Relaxed structures: In0.4375Ga0.5625As/In0.6875Ga0.3125As0.4375P0.5625 on InP(110)

Each layer is strained to the substrate's lattice, and an alloy is one quasirandom cell.

Bulk In0.6875Ga0.3125As0.4375P0.5625, strained in its (110) plane (7 As, 5 Ga, 11 In and 9 P atoms), relaxed in r2SCAN+rVV10:
32
Lattice="8.3226 0 0 0 11.77 0 0 0 8.1928" pbc="T T T"
As 6.235 4.513 0.959
Ga 4.204 5.96 1.033
As 2.091 10.297 1.028
As 2.083 4.638 1.068
Ga 8.279 5.938 1.08
P 6.222 10.171 1.143
In 4.244 11.757 1.069
In 8.231 11.756 1.06
P 8.2 7.359 2.993
P 4.172 1.484 3.082
P 8.306 1.509 3.089
In 2.099 2.938 3.057
In 6.218 2.977 3.106
P 4.291 7.277 3.085
In 2.102 8.691 3.092
Ga 6.226 8.734 3.056
P 6.236 10.147 4.999
As 2.192 4.557 5.088
Ga 4.255 5.912 5.115
In 8.244 5.879 5.074
P 2.084 10.261 5.103
In 4.196 11.701 5.075
In 8.284 11.7 5.08
P 6.139 4.44 5.194
As 8.194 1.574 7.148
Ga 6.215 3.063 7.134
In 2.151 8.75 7.134
As 4.277 1.543 7.162
In 2.091 3.022 7.192
P 4.189 7.214 7.155
In 6.188 8.796 7.18
As 8.315 7.303 7.253

A superlattice of the two layers (46 As, 28 Ga, 36 In and 18 P atoms), relaxed in r2SCAN:
128
Lattice="8.3226 0 0 0 11.77 0 0 0 32.8378" pbc="T T T"
In 8.275 0.06 1.038
As 6.14 4.305 1.049
Ga 4.199 5.849 0.98
As 6.229 10.229 1.017
As 2.09 10.322 1.012
In 4.203 0.068 1.093
As 2.189 4.447 1.062
In 8.29 5.82 1.084
As 4.167 7.2 3.095
As 8.217 1.531 3.214
In 2.093 2.988 3.228
Ga 6.221 2.984 3.169
In 2.106 8.837 3.155
In 6.222 8.819 3.214
As 4.262 1.517 3.263
As 0.003 7.286 3.252
Ga 4.192 0.089 5.243
Ga 8.286 0.105 5.225
As 6.242 4.45 5.174
Ga 4.194 5.867 5.187
Ga 8.284 5.877 5.237
As 2.087 10.538 5.168
As 2.076 4.567 5.313
As 6.229 10.426 5.313
As 0.002 1.649 7.156
As 4.161 1.623 7.154
Ga 2.1 3.02 7.206
Ga 6.227 3.003 7.184
As 4.269 7.308 7.207
As 8.218 7.396 7.153
In 2.102 8.831 7.165
Ga 6.225 8.83 7.204
As 2.176 4.435 9.207
As 6.239 10.207 9.223
In 4.199 0.065 9.267
In 8.28 0.068 9.258
As 6.158 4.328 9.284
Ga 4.203 5.853 9.252
In 8.294 5.872 9.29
As 2.078 10.329 9.287
As 8.211 1.537 11.432
In 2.097 2.985 11.399
Ga 6.22 2.985 11.379
As 4.163 7.197 11.361
In 2.11 8.842 11.416
As 4.269 1.502 11.456
As 0.004 7.296 11.493
In 6.218 8.833 11.459
Ga 8.282 0.119 13.446
As 6.239 4.445 13.373
Ga 4.195 5.864 13.442
As 2.083 10.556 13.411
Ga 4.193 0.114 13.47
As 2.076 4.548 13.502
Ga 8.281 5.864 13.464
As 6.232 10.43 13.578
As 4.166 1.644 15.394
As 8.313 1.628 15.398
Ga 6.242 3.027 15.387
Ga 2.077 3.051 15.439
As 4.263 7.337 15.436
As 8.211 7.34 15.424
In 2.074 8.809 15.371
Ga 6.238 8.838 15.495
As 6.245 4.492 17.387
As 2.076 4.573 17.385
Ga 8.277 5.937 17.448
In 4.241 11.726 17.42
Ga 4.206 5.922 17.495
P 6.234 10.115 17.496
As 2.08 10.278 17.501
In 8.237 11.739 17.462
In 2.1 2.899 19.413
P 8.208 7.322 19.389
Ga 6.231 8.705 19.443
P 4.181 1.44 19.457
P 8.3 1.477 19.501
In 6.217 2.946 19.525
P 4.29 7.24 19.53
In 2.104 8.655 19.537
P 6.237 10.116 21.385
As 2.196 4.51 21.46
In 8.249 5.834 21.467
Ga 4.254 5.876 21.547
P 2.088 10.231 21.537
In 4.197 11.672 21.466
In 8.287 11.666 21.491
P 6.138 4.406 21.614
As 4.28 1.51 23.558
As 8.194 1.541 23.557
In 2.092 2.986 23.577
Ga 6.216 3.031 23.552
P 4.188 7.178 23.579
As 8.318 7.266 23.641
In 2.154 8.718 23.564
In 6.19 8.76 23.563
As 6.238 4.473 25.576
Ga 4.204 5.917 25.642
As 2.091 10.271 25.645
As 2.081 4.596 25.653
Ga 8.279 5.904 25.661
P 6.222 10.14 25.713
In 4.247 11.731 25.663
In 8.229 11.729 25.664
P 8.197 7.322 27.571
Ga 6.225 8.699 27.617
P 4.175 1.457 27.68
P 8.306 1.47 27.703
In 2.095 2.904 27.652
In 6.223 2.947 27.736
P 4.29 7.243 27.683
In 2.098 8.654 27.698
P 6.233 10.111 29.547
As 2.188 4.53 29.682
Ga 4.25 5.879 29.713
In 8.244 5.851 29.658
P 2.09 10.216 29.716
In 4.194 11.65 29.654
In 8.287 11.652 29.693
P 6.137 4.413 29.835
As 4.27 1.482 31.741
As 8.201 1.567 31.733
In 6.17 8.747 31.705
In 2.111 2.961 31.757
Ga 6.188 3.002 31.765
P 4.187 7.149 31.77
As 0.003 7.319 31.798
In 2.177 8.74 31.774
